Relaxed point defects in LiNdTi2O6 (Pmc21)

Each is one defect in a periodic cell, named by the atoms that it adds and removes. Nearby atoms may have rearranged, and its site needn't be the most stable one. Unless it was free, the lattice is the bulk crystal's, which may come from another functional.

O in place of one Li atom (Li7Nd8O49Ti16, charge +3), loosely relaxed in r2SCAN:
80
Lattice="0 10.6576 0 -7.6217 5.3288 -5.5391 -7.6217 5.3288 5.5391" pbc="T T T"
Li -7.619 11.955 -5.524
O -7.621 7.242 -5.347
O -7.619 10 -4.695
O -7.619 14.985 -4.737
O -5.381 5.495 -3.614
O -9.968 10.856 -3.586
O -5.269 10.857 -3.588
O -9.858 16.154 -3.616
O -9.25 8.286 -3.161
O -5.989 8.286 -3.162
O -9.335 13.561 -3.176
O -5.9 13.561 -3.175
Li -7.617 14.822 -2.737
Li -7.619 9.432 -2.583
Nd -3.793 4.062 -2.355
Nd -11.439 14.72 -2.354
Nd -11.451 9.337 -2.315
Nd -3.785 9.335 -2.314
Ti -9.376 6.693 -2.239
Ti -5.861 6.695 -2.239
O -7.618 11.486 -2.077
Ti -9.395 12.07 -2.127
Ti -5.84 12.069 -2.126
O -7.619 6.099 -2.032
O -3.813 6.99 -2.038
O -11.427 17.649 -2.042
O -11.519 12.404 -1.886
O -3.721 12.403 -1.889
O -9.886 10.453 -0.851
O -5.352 10.453 -0.851
O -5.343 5.107 -0.833
O -2.254 5.098 -0.796
O -13.026 10.51 -0.838
O -2.212 10.509 -0.839
O -12.983 15.758 -0.796
O -9.894 15.765 -0.832
O -1.151 2.444 -0.416
O -9.272 7.702 -0.439
O -5.964 7.7 -0.436
O -1.693 7.722 -0.449
O -9.25 13.008 -0.406
O -5.988 13.005 -0.405
O -14.093 13.102 -0.417
O -13.547 18.378 -0.447
Li -7.618 6.453 0.005
Li -7.619 11.808 0.088
Nd -3.834 6.64 0.376
Nd -11.402 17.303 0.371
Ti -9.386 9.264 0.546
Ti -5.851 9.263 0.545
Ti -1.782 9.292 0.549
Nd -11.416 11.884 0.469
Nd -3.817 11.887 0.464
Ti -9.405 14.599 0.541
Ti -5.83 14.599 0.54
Ti -13.455 19.948 0.549
Ti -1.792 4.173 0.747
O -11.427 8.98 0.736
O -3.813 8.98 0.738
O -7.619 9.842 0.696
Ti -13.445 14.831 0.746
O -7.618 15.142 0.695
O -3.751 3.54 0.772
O -11.49 14.199 0.771
O -5.293 5.47 1.897
O -9.854 10.82 1.93
O -5.383 10.82 1.929
O -9.945 16.129 1.895
O -9.277 8.221 2.326
O -5.96 8.225 2.331
O -9.263 13.581 2.342
O -5.975 13.582 2.344
Li -7.619 14.738 2.744
Li -7.618 9.437 2.826
Ti -9.386 6.603 3.232
Ti -5.849 6.603 3.231
O -7.619 6.051 3.255
Ti -9.381 12.032 3.313
Ti -5.856 12.033 3.314
O -7.619 11.449 3.509

O in place of one Li atom (Li7Nd8O49Ti16, charge -1), loosely relaxed in r2SCAN:
80
Lattice="0 10.6576 0 -7.6217 5.3288 -5.5391 -7.6217 5.3288 5.5391" pbc="T T T"
Li -7.625 11.833 -5.518
O -7.624 9.831 -4.867
O -7.625 15.065 -4.733
O -5.323 5.531 -3.575
O -9.866 10.871 -3.591
O -5.381 10.868 -3.589
O -9.927 16.191 -3.576
O -9.252 8.294 -3.158
O -5.996 8.296 -3.156
O -9.277 13.63 -3.115
O -5.968 13.629 -3.116
Li -7.626 9.536 -2.798
Li -7.625 14.836 -2.732
Nd -3.784 4.043 -2.31
Nd -11.434 9.424 -2.334
Nd -3.813 9.421 -2.334
Nd -11.463 14.699 -2.308
Ti -9.403 6.72 -2.217
Ti -5.844 6.722 -2.218
Ti -9.407 12.058 -2.195
Ti -5.842 12.057 -2.192
O -7.624 6.125 -2.03
O -3.83 7.089 -1.959
O -7.623 11.465 -2.032
O -11.428 12.352 -2.004
O -3.817 12.352 -2.006
O -11.419 17.749 -1.957
O -5.343 5.135 -0.818
O -2.307 5.195 -0.801
O -12.961 10.472 -0.809
O -9.886 10.459 -0.803
O -5.36 10.46 -0.804
O -2.291 10.471 -0.808
O -9.906 15.791 -0.817
O -12.941 15.852 -0.799
O -1.905 2.517 -0.465
O -13.346 13.174 -0.463
O -9.237 7.709 -0.379
O -6.01 7.709 -0.378
O -1.641 7.736 -0.367
O -9.272 13.039 -0.371
O -5.972 13.039 -0.372
O -13.609 18.391 -0.365
Li -7.625 6.473 0.015
Li -7.623 11.816 0.008
Nd -11.416 11.94 0.436
Nd -3.835 11.939 0.437
Nd -3.816 6.627 0.45
Nd -11.431 17.284 0.451
Ti -1.805 3.969 0.573
Ti -9.401 9.272 0.572
Ti -5.844 9.273 0.572
Ti -1.777 9.314 0.584
Ti -13.443 14.627 0.575
Ti -9.425 14.638 0.584
Ti -5.825 14.641 0.584
Ti -13.472 19.971 0.586
O -7.624 15.167 0.728
O -3.845 3.621 0.848
O -11.407 8.938 0.832
O -3.843 8.937 0.834
O -7.624 9.875 0.751
O -11.403 14.278 0.848
O -5.288 5.524 1.934
O -9.96 16.183 1.935
O -9.892 10.847 1.984
O -5.357 10.846 1.987
O -9.218 8.25 2.392
O -6.031 8.253 2.393
O -9.266 13.591 2.397
O -5.98 13.592 2.398
Li -7.624 9.537 2.781
Li -7.624 14.508 2.772
O -7.623 5.763 2.967
Ti -9.392 6.712 3.373
Ti -5.859 6.714 3.375
Ti -9.421 12.036 3.368
Ti -5.823 12.037 3.37
O -7.624 11.479 3.526
O -7.626 6.527 4.242

O in place of one Li atom (Li7Nd8O49Ti16, charge -3), loosely relaxed in r2SCAN:
80
Lattice="0 10.6576 0 -7.6217 5.3288 -5.5391 -7.6217 5.3288 5.5391" pbc="T T T"
Li -7.618 11.805 -5.519
O -7.619 9.844 -4.85
O -7.619 15.054 -4.681
O -9.847 10.849 -3.585
O -5.391 10.847 -3.584
O -5.327 5.538 -3.54
O -9.909 16.197 -3.541
O -9.229 8.271 -3.148
O -6.007 8.272 -3.147
O -9.238 13.624 -3.079
O -5.997 13.624 -3.077
Li -7.618 9.566 -2.809
Li -7.618 14.817 -2.722
Nd -3.807 4.018 -2.305
Nd -11.408 9.435 -2.315
Nd -3.827 9.429 -2.315
Nd -11.427 14.673 -2.305
Ti -9.393 6.719 -2.175
Ti -5.841 6.72 -2.175
Ti -9.412 12.038 -2.176
Ti -5.827 12.036 -2.176
O -7.618 6.125 -1.987
O -7.62 11.427 -1.991
O -11.35 12.349 -1.988
O -3.888 12.348 -1.988
O -3.827 7.11 -1.889
O -11.413 17.768 -1.89
O -5.336 5.124 -0.762
O -2.306 5.165 -0.791
O -12.928 10.42 -0.789
O -9.9 10.449 -0.772
O -2.312 10.42 -0.79
O -5.338 10.45 -0.772
O -12.933 15.82 -0.792
O -9.902 15.782 -0.764
O -1.705 2.461 -0.515
O -13.536 13.116 -0.514
O -9.257 7.717 -0.343
O -5.983 7.716 -0.342
O -1.606 7.689 -0.329
O -9.249 13.017 -0.323
O -5.986 13.015 -0.321
O -13.63 18.343 -0.325
Li -7.619 11.751 0.007
Li -7.619 6.574 0.214
Nd -11.467 11.911 0.377
Nd -3.767 11.911 0.38
Ti -1.778 3.913 0.539
Nd -3.81 6.603 0.491
Ti -13.459 14.57 0.538
Nd -11.424 17.255 0.489
Ti -1.764 9.291 0.586
Ti -9.405 14.597 0.614
Ti -5.834 14.597 0.616
Ti -13.474 19.947 0.587
Ti -9.405 9.252 0.654
Ti -5.832 9.251 0.654
O -7.62 15.109 0.739
O -3.797 3.58 0.839
O -11.458 8.922 0.837
O -3.78 8.924 0.838
O -7.618 9.871 0.779
O -11.444 14.235 0.839
O -5.33 5.491 1.982
O -9.947 10.941 1.968
O -5.292 10.94 1.968
O -9.907 16.148 1.982
O -7.619 6.92 2.074
O -9.403 8.456 2.436
O -5.837 8.456 2.437
O -9.248 13.625 2.456
O -5.987 13.626 2.458
Li -7.619 9.476 2.77
Li -7.618 14.708 2.907
Ti -9.085 6.658 3.264
Ti -6.155 6.657 3.264
Ti -9.423 12.037 3.373
Ti -5.812 12.038 3.374
O -7.619 11.454 3.506
O -7.62 5.741 4.022

O in place of one Li atom (Li7Nd8O49Ti16, charge +2, atomic moments summing to 0.9 μB), loosely relaxed in r2SCAN:
80
Lattice="0 10.6576 0 -7.6217 5.3288 -5.5391 -7.6217 5.3288 5.5391" pbc="T T T"
O -7.621 7.244 -5.315
O -7.618 15.01 -4.769
O -7.618 9.981 -4.707
O -5.366 5.5 -3.614
O -9.969 10.874 -3.594
O -5.27 10.874 -3.594
O -9.871 16.158 -3.616
O -9.312 13.581 -3.157
O -5.925 13.583 -3.154
O -9.242 8.301 -3.15
O -5.997 8.301 -3.149
Li -7.618 14.832 -2.765
Li -7.619 9.444 -2.57
Nd -3.778 4.046 -2.357
Nd -11.459 14.703 -2.357
Nd -11.449 9.345 -2.305
Nd -3.788 9.346 -2.306
Ti -9.381 6.693 -2.249
Ti -5.855 6.694 -2.249
O -7.618 11.483 -2.083
Ti -9.396 12.088 -2.129
Ti -5.839 12.089 -2.128
O -7.619 6.101 -2.048
O -3.814 7.006 -2.019
O -11.425 17.663 -2.019
O -11.519 12.405 -1.888
O -3.72 12.405 -1.888
O -9.878 10.444 -0.854
O -5.36 10.444 -0.854
O -13.013 10.509 -0.854
O -2.226 10.509 -0.853
O -5.341 5.097 -0.843
O -2.252 5.103 -0.799
O -12.987 15.762 -0.799
O -9.897 15.755 -0.843
O -1.118 2.401 -0.377
O -9.256 7.683 -0.42
O -5.981 7.681 -0.418
O -1.679 7.721 -0.439
O -9.247 12.996 -0.394
O -5.991 12.994 -0.392
O -14.121 13.056 -0.373
O -13.559 18.377 -0.436
Li -7.617 6.453 -0.011
Li -7.619 11.782 0.078
Nd -3.831 6.645 0.37
Nd -11.407 17.303 0.37
Ti -9.386 9.257 0.541
Ti -5.849 9.256 0.542
Ti -1.77 9.303 0.538
Nd -11.415 11.861 0.459
Nd -3.824 11.861 0.46
Ti -9.41 14.602 0.531
Ti -5.822 14.6 0.531
Ti -13.465 19.96 0.538
O -7.619 9.839 0.694
O -7.618 15.138 0.682
O -3.735 3.521 0.781
Ti -1.81 4.199 0.759
O -11.421 8.965 0.752
O -3.818 8.965 0.752
O -11.504 14.179 0.78
Ti -13.424 14.857 0.759
O -5.294 5.472 1.879
O -9.855 10.829 1.929
O -5.383 10.829 1.93
O -9.944 16.129 1.878
O -9.259 13.593 2.347
O -5.979 13.595 2.35
O -9.263 8.237 2.357
O -5.976 8.24 2.36
Li -7.619 14.731 2.747
Li -7.619 9.465 2.8
O -7.619 6.033 3.235
Ti -9.381 6.598 3.211
Ti -5.854 6.6 3.211
Ti -9.385 12.033 3.306
Ti -5.851 12.034 3.306
O -7.619 11.455 3.499
Li -7.618 11.94 5.53

O in place of one Li atom (Li7Nd8O49Ti16, charge -2, atomic moments summing to 0.9 μB), loosely relaxed in r2SCAN:
80
Lattice="0 10.6576 0 -7.6217 5.3288 -5.5391 -7.6217 5.3288 5.5391" pbc="T T T"
Li -7.618 11.819 -5.513
O -7.619 9.847 -4.837
O -7.619 15.085 -4.708
O -9.853 10.853 -3.58
O -5.385 10.852 -3.579
O -5.332 5.54 -3.543
O -9.906 16.198 -3.544
O -9.234 8.279 -3.139
O -6.003 8.281 -3.136
O -9.25 13.624 -3.101
O -5.986 13.625 -3.099
Li -7.618 9.562 -2.788
Li -7.618 14.823 -2.729
Nd -3.806 4.035 -2.305
Nd -11.41 9.426 -2.306
Nd -3.826 9.423 -2.306
Nd -11.429 14.69 -2.305
Ti -9.386 6.719 -2.172
Ti -5.848 6.72 -2.172
Ti -9.411 12.045 -2.18
Ti -5.827 12.044 -2.179
O -7.619 6.118 -1.99
O -7.619 11.449 -2.002
O -11.377 12.359 -1.977
O -3.861 12.359 -1.978
O -3.828 7.098 -1.902
O -11.412 17.756 -1.903
O -5.336 5.128 -0.765
O -2.294 5.16 -0.788
O -12.945 10.47 -0.797
O -9.884 10.455 -0.778
O -5.353 10.455 -0.777
O -2.296 10.469 -0.798
O -12.944 15.818 -0.788
O -9.902 15.787 -0.765
O -1.686 2.442 -0.488
O -13.553 13.097 -0.486
O -9.244 7.711 -0.332
O -5.994 7.709 -0.329
O -1.615 7.712 -0.343
O -9.254 13.028 -0.337
O -5.982 13.027 -0.335
O -13.623 18.367 -0.34
Li -7.619 11.757 0.006
Li -7.619 6.526 0.251
Nd -11.447 11.917 0.402
Nd -3.789 11.916 0.403
Nd -3.805 6.615 0.479
Nd -11.431 17.272 0.479
Ti -1.775 3.921 0.552
Ti -9.408 9.26 0.636
Ti -5.829 9.259 0.636
Ti -1.763 9.305 0.582
Ti -13.461 14.579 0.553
Ti -9.412 14.602 0.606
Ti -5.826 14.602 0.607
Ti -13.474 19.962 0.583
O -3.792 3.585 0.84
O -11.456 8.947 0.818
O -3.783 8.947 0.82
O -7.618 9.857 0.789
O -11.447 14.242 0.84
O -7.619 15.112 0.756
O -5.309 5.515 1.99
O -9.93 10.914 1.975
O -5.308 10.913 1.976
O -9.929 16.172 1.989
O -7.62 6.831 2.225
O -9.393 8.404 2.43
O -5.847 8.404 2.432
O -9.272 13.614 2.434
O -5.964 13.615 2.436
Li -7.619 9.498 2.789
Li -7.619 14.611 2.822
Ti -9.218 6.671 3.336
Ti -6.022 6.671 3.336
Ti -9.424 12.037 3.375
Ti -5.811 12.037 3.376
O -7.619 11.473 3.513
O -7.62 5.613 3.806

O in place of one Nd atom (Li8Nd7O49Ti16, charge +1), loosely relaxed in r2SCAN:
80
Lattice="0 10.6576 0 -7.6217 5.3288 -5.5391 -7.6217 5.3288 5.5391" pbc="T T T"
O -7.697 9.981 -4.797
O -7.637 15.134 -4.812
O -5.455 5.535 -3.623
O -5.22 10.823 -3.577
O -9.923 10.868 -3.602
O -9.892 16.174 -3.548
O -9.26 8.277 -3.162
O -9.288 13.601 -3.184
O -5.927 13.616 -3.162
O -6.041 8.355 -3.126
Li -7.586 14.865 -2.786
Nd -3.8 4.143 -2.469
Li -7.822 9.516 -2.525
Ti -5.842 6.718 -2.264
Nd -11.408 9.437 -2.276
Nd -11.431 14.723 -2.331
Ti -9.404 6.744 -2.179
Nd -3.778 9.338 -2.198
Ti -9.386 12.046 -2.156
O -7.568 11.488 -2.134
Ti -5.819 12.119 -2.136
O -7.623 6.136 -2.018
O -3.823 7.008 -1.992
O -11.42 12.313 -2.003
O -11.431 17.721 -1.955
O -3.811 12.432 -1.927
O -13.149 10.424 -0.968
O -9.669 10.403 -0.974
O -2.292 5.098 -0.85
O -5.332 5.086 -0.848
O -5.329 10.465 -0.798
O -2.273 10.491 -0.786
O -12.942 15.741 -0.721
O -9.98 15.71 -0.721
O -9.091 13.078 -0.477
O -1.603 2.385 -0.379
O -9.254 7.697 -0.398
O -5.963 7.698 -0.375
O -1.686 7.731 -0.44
O -6.005 13.004 -0.377
O -13.599 18.355 -0.378
O -13.411 13.007 -0.22
Li -0.204 0.955 -0.019
Li -7.602 6.543 0.001
Li -0.076 6.618 -0.044
Li -7.622 11.755 0.026
O -12.11 12.698 0.169
Nd -3.787 6.605 0.385
Nd -11.381 17.334 0.424
Ti -1.863 3.939 0.544
Ti -9.424 9.376 0.496
Nd -3.802 11.898 0.487
Ti -5.787 14.596 0.534
Ti -13.421 20.019 0.481
Ti -1.784 9.238 0.592
Ti -5.833 9.259 0.586
Ti -9.242 14.555 0.569
O -11.436 9.001 0.663
O -7.596 9.835 0.734
O -11.596 13.827 0.695
O -7.57 15.232 0.725
O -3.814 3.587 0.84
O -3.818 8.939 0.796
Ti -13.602 14.908 0.798
O -5.352 5.531 1.885
O -9.788 10.813 1.912
O -5.339 10.847 1.994
O -9.992 16.092 1.969
O -9.329 8.227 2.318
O -9.247 13.629 2.342
O -5.989 13.619 2.379
O -5.967 8.278 2.456
Li -7.684 9.559 2.746
Li -7.589 14.814 2.855
Ti -9.423 12.011 3.225
Ti -5.849 6.612 3.26
Ti -9.471 6.712 3.297
Ti -5.845 12.081 3.353
O -7.649 6.186 3.481
O -7.623 11.487 3.506

O in place of one Nd atom (Li8Nd7O49Ti16, charge -1), loosely relaxed in r2SCAN:
80
Lattice="0 10.6576 0 -7.6217 5.3288 -5.5391 -7.6217 5.3288 5.5391" pbc="T T T"
O -7.656 9.897 -4.848
O -7.642 15.181 -4.848
O -5.497 5.462 -3.56
O -9.866 10.819 -3.64
O -5.259 10.816 -3.594
O -9.918 16.172 -3.549
O -9.255 8.261 -3.155
O -9.222 13.614 -3.181
O -5.956 13.569 -3.168
O -6.056 8.342 -3.105
Li -7.549 14.889 -2.817
Li -7.767 9.502 -2.628
Nd -3.822 4.111 -2.442
Ti -5.835 6.705 -2.273
Nd -3.796 9.347 -2.284
Nd -11.415 9.428 -2.318
Nd -11.452 14.693 -2.295
Ti -9.409 6.718 -2.174
Ti -9.438 12.049 -2.204
O -11.419 12.348 -2.217
O -7.59 11.457 -2.121
Ti -5.843 12.092 -2.145
O -7.638 6.14 -1.996
O -3.832 7.013 -1.96
O -3.819 12.427 -1.934
O -11.437 17.752 -1.934
O -9.749 10.428 -0.957
O -13.085 10.442 -0.949
O -5.336 5.08 -0.823
O -2.302 5.085 -0.847
O -5.327 10.432 -0.801
O -2.296 10.451 -0.803
O -9.954 15.756 -0.757
O -12.955 15.811 -0.749
O -9.127 13.073 -0.496
O -1.611 2.354 -0.367
O -9.266 7.719 -0.379
O -1.679 7.709 -0.404
O -6.021 12.988 -0.371
O -13.613 18.385 -0.37
O -5.98 7.683 -0.339
O -13.31 13.052 -0.29
Li -0.053 1.052 -0.015
Li -7.624 6.518 0.007
Li -0.058 6.591 -0.027
Li -7.657 11.751 -0.036
Nd -3.8 6.588 0.436
O -12.052 12.735 0.418
Nd -11.393 17.324 0.449
Ti -13.422 9.39 0.492
Ti -9.444 9.396 0.496
Nd -3.809 11.88 0.452
Ti -9.327 14.518 0.543
Ti -1.854 3.932 0.55
Ti -5.843 9.249 0.596
Ti -1.785 9.249 0.592
Ti -5.828 14.594 0.552
O -11.441 8.987 0.703
O -7.612 9.859 0.715
O -11.504 14.054 0.724
Ti -13.538 14.831 0.732
O -7.612 15.194 0.72
O -3.814 3.559 0.831
O -3.823 8.915 0.833
O -5.383 5.506 1.891
O -9.81 10.81 1.941
O -5.335 10.859 1.999
O -9.965 16.114 1.967
O -9.319 8.234 2.346
O -9.24 13.616 2.359
O -5.998 13.616 2.389
O -6.034 8.307 2.459
Li -7.703 9.55 2.723
Li -7.595 14.869 2.807
Ti -9.429 12.009 3.248
Ti -9.431 6.707 3.32
Ti -5.757 6.666 3.287
Ti -5.842 12.069 3.368
O -7.617 6.206 3.506
O -7.627 11.482 3.52

O in place of one Nd atom (Li8Nd7O49Ti16, charge -3), loosely relaxed in r2SCAN:
80
Lattice="0 10.6576 0 -7.6217 5.3288 -5.5391 -7.6217 5.3288 5.5391" pbc="T T T"
O -7.585 9.939 -4.76
O -7.605 15.159 -4.802
O -5.39 5.489 -3.572
O -9.818 10.795 -3.639
O -5.332 10.855 -3.57
O -9.897 16.188 -3.554
O -9.215 8.268 -3.136
O -5.944 8.31 -3.138
O -9.189 13.621 -3.141
O -5.965 13.605 -3.116
Li -7.613 9.566 -2.757
Li -7.547 14.861 -2.79
Nd -3.79 4.088 -2.388
Ti -5.772 6.684 -2.263
Nd -11.406 9.428 -2.347
Nd -3.76 9.388 -2.322
O -11.353 12.295 -2.308
Nd -11.427 14.648 -2.297
Ti -9.378 6.706 -2.166
Ti -9.439 12.043 -2.168
Ti -5.834 12.054 -2.187
O -7.593 11.453 -2.053
O -7.593 6.148 -2.035
O -3.79 7.043 -1.903
O -3.803 12.419 -1.931
O -11.419 17.761 -1.932
O -13.06 10.389 -0.931
O -9.781 10.406 -0.916
O -5.332 5.099 -0.824
O -2.26 5.103 -0.826
O -5.302 10.429 -0.787
O -2.251 10.448 -0.768
O -12.953 15.776 -0.8
O -9.879 15.784 -0.831
O -12.864 12.996 -0.482
O -9.21 13.051 -0.473
O -1.615 7.684 -0.353
O -1.648 2.359 -0.341
O -9.232 7.699 -0.342
O -5.978 7.688 -0.342
O -6.007 12.987 -0.342
O -14.323 13.175 -0.349
O -13.587 18.347 -0.339
Li -0.233 0.97 0.008
Li -7.612 6.456 0.005
Li -7.638 11.771 -0.03
Li -15.214 17.157 0.019
Nd -11.396 17.219 0.444
Nd -3.789 6.558 0.482
Ti -13.383 9.359 0.519
Ti -9.44 9.361 0.521
Nd -3.792 11.924 0.453
Ti -1.702 3.984 0.594
Ti -5.828 9.249 0.593
Ti -1.765 9.224 0.609
Ti -9.464 14.508 0.566
Ti -13.37 14.585 0.613
Ti -5.862 14.593 0.568
O -7.597 9.862 0.729
O -7.634 15.158 0.71
O -3.824 3.592 0.84
O -11.412 8.907 0.781
O -3.79 8.889 0.852
O -11.353 14.459 0.877
O -5.403 5.511 1.921
O -9.815 10.828 1.964
O -5.304 10.847 2.003
O -9.859 16.234 1.993
O -9.235 8.305 2.422
O -6.003 8.276 2.43
O -9.22 13.628 2.404
O -5.998 13.605 2.406
Li -7.63 14.879 2.738
Li -7.644 9.529 2.768
Ti -9.387 6.751 3.346
Ti -9.417 12.004 3.281
Ti -5.817 6.67 3.352
Ti -5.823 12.056 3.377
O -7.625 6.088 3.456
O -7.603 11.467 3.517

O in place of one Nd atom (Li8Nd7O49Ti16, charge -5), loosely relaxed in r2SCAN:
80
Lattice="0 10.6576 0 -7.6217 5.3288 -5.5391 -7.6217 5.3288 5.5391" pbc="T T T"
O -7.579 9.87 -4.814
O -7.606 15.32 -4.749
O -9.811 10.837 -3.631
O -9.897 16.224 -3.553
O -5.458 5.529 -3.527
O -5.297 10.871 -3.547
O -9.2 8.29 -3.098
O -5.999 8.333 -3.104
O -5.947 13.61 -3.141
O -9.14 13.662 -3.144
Li -7.619 9.601 -2.777
Li -7.408 14.93 -2.849
Nd -3.855 4.142 -2.469
Nd -11.379 9.417 -2.3
Nd -3.804 9.404 -2.3
O -11.316 12.416 -2.276
Nd -11.42 14.695 -2.335
Ti -5.793 6.716 -2.218
Ti -9.422 12.091 -2.166
Ti -5.822 12.086 -2.19
Ti -9.377 6.724 -2.145
O -7.579 11.479 -2.086
O -7.605 6.146 -1.975
O -3.797 7.076 -1.877
O -3.818 12.487 -1.904
O -11.375 17.748 -1.921
O -9.666 10.392 -0.956
O -5.314 5.115 -0.785
O -2.285 5.133 -0.83
O -5.299 10.465 -0.767
O -2.236 10.486 -0.804
O -12.924 15.762 -0.797
O -9.889 15.776 -0.78
O -12.296 10.937 -0.562
O -6.015 13.042 -0.364
O -13.759 13.081 -0.42
O -9.141 13.061 -0.45
O -13.532 18.326 -0.37
O -1.635 2.39 -0.32
O -9.219 7.701 -0.319
O -5.979 7.689 -0.332
O -1.551 7.719 -0.337
Li -7.588 11.736 -0.062
Li -0.137 1.228 0.023
Li -7.615 6.47 0.045
Li -15.179 17.177 0.024
Ti -13.401 9.556 0.248
Nd -3.809 6.611 0.523
Ti -9.447 9.376 0.528
Nd -3.831 11.935 0.454
Nd -11.434 17.255 0.456
Ti -1.76 4.005 0.58
Ti -1.711 9.284 0.6
Ti -13.387 14.51 0.582
Ti -9.486 14.496 0.582
Ti -5.863 14.619 0.616
O -11.412 8.921 0.691
Ti -5.842 9.214 0.705
O -3.729 8.935 0.799
O -7.599 9.869 0.776
O -11.411 14.304 0.827
O -7.631 15.183 0.778
O -3.763 3.598 0.853
O -9.844 10.89 1.946
O -5.289 5.472 1.962
O -5.27 10.835 2.004
O -9.907 16.221 2.007
O -5.895 13.465 2.283
O -5.906 8.3 2.372
O -9.345 8.37 2.398
O -9.232 13.649 2.428
Li -7.605 9.393 2.787
Li -7.75 14.97 2.811
Ti -9.43 12.014 3.289
O -7.66 6.47 3.398
Ti -9.425 6.795 3.354
Ti -5.828 12.042 3.401
O -7.61 11.456 3.516
Ti -5.725 6.44 3.627
O -6.412 4.562 4.079

O in place of one Nd atom (Li8Nd7O49Ti16, charge -2, atomic moments summing to 0.9 μB), loosely relaxed in r2SCAN:
80
Lattice="0 10.6576 0 -7.6217 5.3288 -5.5391 -7.6217 5.3288 5.5391" pbc="T T T"
O -7.579 9.935 -4.794
O -7.596 15.116 -4.8
O -5.386 5.519 -3.586
O -9.845 10.825 -3.628
O -5.291 10.866 -3.578
O -9.878 16.182 -3.564
O -9.205 8.272 -3.15
O -9.225 13.616 -3.141
O -5.936 13.614 -3.126
O -5.921 8.406 -2.962
Li -7.538 14.864 -2.794
Li -7.688 9.547 -2.659
Nd -3.781 4.119 -2.415
Nd -11.395 9.4 -2.352
Nd -3.725 9.371 -2.299
Nd -11.426 14.695 -2.299
Ti -9.359 6.708 -2.182
Ti -5.768 6.7 -2.249
Ti -9.445 12.041 -2.162
Ti -5.832 12.089 -2.161
O -11.425 12.336 -2.19
O -7.586 11.478 -2.085
O -7.581 6.148 -2.037
O -11.4 17.741 -1.954
O -3.769 7.023 -1.921
O -3.778 12.424 -1.938
O -13.057 10.425 -0.968
O -9.752 10.401 -0.957
O -5.325 5.083 -0.847
O -2.239 5.1 -0.843
O -5.28 10.436 -0.795
O -2.204 10.468 -0.76
O -12.935 15.799 -0.763
O -9.883 15.775 -0.822
O -9.181 13.038 -0.471
O -13.34 13.082 -0.543
O -1.622 2.381 -0.375
O -9.228 7.702 -0.368
O -1.615 7.68 -0.37
O -5.994 12.971 -0.364
O -13.561 18.381 -0.37
O -5.958 7.659 -0.312
Li -0.373 0.825 -0.072
Li -7.622 6.446 -0.004
Li -7.639 11.774 -0.024
Li -15.211 17.185 -0.002
Nd -3.769 6.558 0.429
O -14.285 12.86 0.361
Nd -11.374 17.254 0.426
Ti -13.371 9.398 0.492
Ti -9.423 9.371 0.493
Nd -3.779 11.917 0.459
Ti -5.874 14.589 0.542
Ti -1.746 3.965 0.57
Ti -5.815 9.25 0.577
Ti -1.761 9.205 0.614
Ti -9.491 14.486 0.553
O -11.403 8.938 0.746
O -7.585 9.863 0.696
O -7.626 15.139 0.7
O -3.779 3.579 0.822
O -3.779 8.896 0.832
Ti -13.388 14.728 0.763
O -11.396 14.336 0.861
O -5.37 5.474 1.844
O -9.777 10.829 1.937
O -5.302 10.845 1.992
O -9.859 16.216 1.984
O -9.242 8.309 2.371
O -6 8.284 2.418
O -9.203 13.632 2.399
O -5.974 13.602 2.38
Li -7.649 9.567 2.709
Li -7.646 14.866 2.736
Ti -5.779 6.614 3.218
Ti -9.397 6.771 3.31
Ti -9.399 12.005 3.259
Ti -5.814 12.059 3.372
O -7.598 6.176 3.487
O -7.588 11.471 3.508

O in place of one Nd atom (Li8Nd7O49Ti16, charge -4, atomic moments summing to 0.9 μB), loosely relaxed in r2SCAN:
80
Lattice="0 10.6576 0 -7.6217 5.3288 -5.5391 -7.6217 5.3288 5.5391" pbc="T T T"
O -7.565 9.85 -4.821
O -7.629 15.188 -4.579
O -9.82 10.832 -3.623
O -5.32 10.877 -3.553
O -5.409 5.533 -3.547
O -9.894 16.22 -3.55
O -9.193 8.272 -3.122
O -5.981 8.323 -3.116
O -9.213 13.631 -3.11
O -5.953 13.625 -3.128
Li -7.586 9.603 -2.793
Li -7.548 14.801 -2.705
Nd -3.82 4.134 -2.4
Nd -11.322 9.355 -2.372
Nd -3.785 9.414 -2.323
Nd -11.409 14.724 -2.335
Ti -5.781 6.715 -2.222
Ti -5.823 12.075 -2.192
O -11.371 12.425 -2.212
Ti -9.355 6.707 -2.143
O -7.592 11.48 -2.065
Ti -9.442 12.06 -2.139
O -7.591 6.142 -1.971
O -3.793 7.085 -1.868
O -3.818 12.455 -1.92
O -11.399 17.723 -1.928
O -9.738 10.419 -0.921
O -5.315 5.131 -0.778
O -2.258 5.131 -0.817
O -5.297 10.455 -0.784
O -2.143 10.478 -0.82
O -12.952 15.787 -0.802
O -9.877 15.784 -0.79
O -12.372 10.656 -0.731
O -1.568 2.371 -0.376
O -13.717 13.048 -0.447
O -9.132 13.067 -0.435
O -13.553 18.429 -0.359
O -9.254 7.721 -0.329
O -5.982 7.695 -0.33
O -1.565 7.7 -0.326
O -6.004 13.029 -0.342
Li -7.601 11.755 -0.04
Li -15.189 17.144 0.015
Li -7.618 6.489 0.096
Nd -3.777 11.908 0.416
Nd -11.441 17.257 0.447
Nd -3.788 6.612 0.511
Ti -13.414 9.476 0.454
Ti -1.718 3.968 0.555
Ti -5.844 9.24 0.65
Ti -1.718 9.259 0.618
Ti -9.472 9.382 0.552
Ti -13.362 14.496 0.571
Ti -9.46 14.51 0.585
Ti -5.849 14.615 0.602
O -3.761 3.561 0.804
O -11.424 8.916 0.804
O -3.739 8.958 0.792
O -7.605 9.86 0.762
O -11.423 14.312 0.808
O -7.622 15.176 0.751
O -5.295 5.464 1.978
O -9.842 10.907 1.954
O -5.3 10.892 1.978
O -9.936 16.224 1.972
O -5.876 8.331 2.381
O -9.361 8.414 2.401
O -5.946 13.589 2.384
O -9.228 13.668 2.43
Li -7.615 9.416 2.767
Li -7.582 14.951 2.793
O -7.643 6.534 3.056
Ti -9.388 6.802 3.294
Ti -9.424 12.031 3.291
Ti -5.824 12.057 3.372
Ti -5.735 6.601 3.499
O -7.6 11.484 3.518
O -6.611 4.976 4.378
Li -7.684 6.352 5.468
